Relaxed surfaces of Pt6Ni26BGe30Sb (Pm)

Miller indices refer to the conventional cell with roughly a = 10.7 Å, b = 7.0 Å, c = 11.8 Å, beta = 90.0°. A slab's termination, or an adsorbate's site, needn't be the most stable one. Unless it was free, the lattice is the bulk crystal's, which may come from another functional.

A (011) slab with NH3 added as an adsorbate (B2Ge60H3NNi52Pt12Sb2), relaxed in r2SCAN with the first 64 atoms held:
132
Lattice="10.761 0 0 0.0629 13.747 0 0 0 25.4198" pbc="T T F"
Ge 9.061 10.608 5.928
Ge 8.993 3.981 5.981
Ge 4.372 0.374 6.068
Ge 3.68 3.854 6.103
Ge 9.83 7.249 6.081
Ge 4.408 7.262 6.096
Ge 3.696 10.688 6.126
B 9.719 0.442 6.621
Pt 10.772 12.243 6.831
Pt 8.063 1.816 6.902
Ni 8.136 8.644 6.924
Ni 2.768 1.825 6.975
Pt 10.717 2.371 7.013
Ni 10.731 5.244 7.013
Ni 5.344 5.256 6.966
Ni 2.753 8.645 7.007
Ni 5.366 12.104 6.978
Pt 8.135 12.79 6.988
Ni 5.317 2.48 7.152
Ni 2.797 5.91 7.23
Ni 8.163 5.925 7.194
Ni 5.316 9.302 7.181
Ni 10.713 9.289 7.151
Ni 2.842 12.726 7.219
Ge 7.066 10.668 7.803
Ge 1.135 0.429 7.938
Ge 6.273 0.433 7.93
Ge 1.701 3.91 7.885
Ge 7.025 3.942 7.906
Ge 1.045 7.29 7.91
Ge 6.425 7.301 7.858
Ge 1.681 10.683 7.87
Ge 9.161 8.951 8.945
Ge 3.811 2.232 8.989
Ge 4.377 5.648 9.018
Ge 9.694 5.673 9.023
Ge 3.805 9.061 9.009
Ge 4.37 12.507 9.029
Ge 9.102 2.254 9.117
Ge 9.785 12.566 9.091
Ni 2.706 0.217 9.816
Ni 8.012 0.247 9.833
Ni 5.424 3.647 9.826
Ni 10.745 3.735 9.811
Ni 8.02 7.049 9.791
Ni 2.721 7.067 9.802
Ni 5.393 10.5 9.817
Pt 10.781 10.462 10.045
Ni 10.713 0.741 10.125
Ni 5.346 7.601 10.116
Ni 10.777 7.632 10.135
Ni 2.782 11.095 10.098
Pt 8.08 11.067 10.138
Ni 5.335 0.81 10.165
Ni 8.089 4.216 10.162
Ni 2.794 4.311 10.151
Ge 1.873 9.004 10.943
Ge 6.988 8.97 10.923
Ge 7.023 2.213 10.991
Sb 1.663 2.261 11.019
Ge 6.413 5.617 10.98
Ge 1.067 5.661 10.985
Ge 1.171 12.544 10.981
Ge 6.346 12.559 10.986
Ge 9.116 7.26 11.902
Ge 3.772 0.499 12.007
Ge 9.124 0.611 11.978
Ge 9.747 3.947 12.006
Ge 4.345 3.954 11.985
Ge 3.79 7.339 11.982
Ge 4.368 10.803 11.975
B 9.621 10.756 11.957
Pt 10.789 8.976 12.673
Ni 5.399 1.962 12.79
Ni 2.683 5.375 12.843
Ni 5.413 8.798 12.835
Pt 8.212 12.18 12.788
Ni 8.092 5.348 12.858
Ni 2.803 12.274 12.867
Ni 10.753 2.015 13.018
Ni 8.129 2.498 13.113
Ni 5.352 5.895 13.105
Ni 10.745 5.926 13.083
Ni 2.838 9.339 13.148
Pt 8.116 9.376 13.086
Ni 5.401 12.822 13.138
Ni 2.766 2.56 13.241
Pt 0.11 12.835 13.175
Ge 6.984 0.544 13.936
Ge 6.458 3.919 13.887
Ge 7.007 7.286 13.907
Ge 1.662 7.357 13.881
Ge 1.729 0.585 13.988
Ge 1.222 10.802 13.973
Ge 6.393 10.834 13.984
Ge 1.049 4.006 14.071
Ge 4.436 2.314 15.036
Ge 3.756 5.753 15.011
Ge 9.162 5.581 15.068
Ge 4.435 9.169 15.068
Ge 9.843 9.317 15.133
Ge 3.805 12.61 15.091
Ge 9.724 2.299 15.192
Ge 9.164 12.654 15.216
Ni 7.93 3.656 15.724
Ni 5.466 7.132 15.741
Ni 0.149 0.294 15.812
Ni 5.46 0.281 15.765
Ni 2.709 3.726 15.769
Ni 2.732 10.582 15.76
Ni 8.017 10.637 15.8
Ni 5.407 4.347 15.909
Pt 0.131 7.14 15.881
Ni 2.736 7.83 15.901
Ni 2.812 0.914 15.965
Ni 7.983 0.947 15.978
Ni 5.467 11.244 16.02
Ni 0.158 11.277 15.985
Pt 8.073 7.808 16.055
Ni 0.14 4.33 16.263
Ge 1.147 2.248 16.764
Ge 6.308 2.329 16.915
Ge 7.057 5.668 16.876
Ge 1.129 9.278 16.949
Ge 7.119 12.67 16.895
Ge 1.982 5.774 16.953
Ge 6.331 9.258 16.981
Sb 1.873 12.62 17.236
N 10.1 4.473 18.167
H 9.599 5.355 18.242
H 9.42 3.733 18.318
H 0.021 4.436 18.919
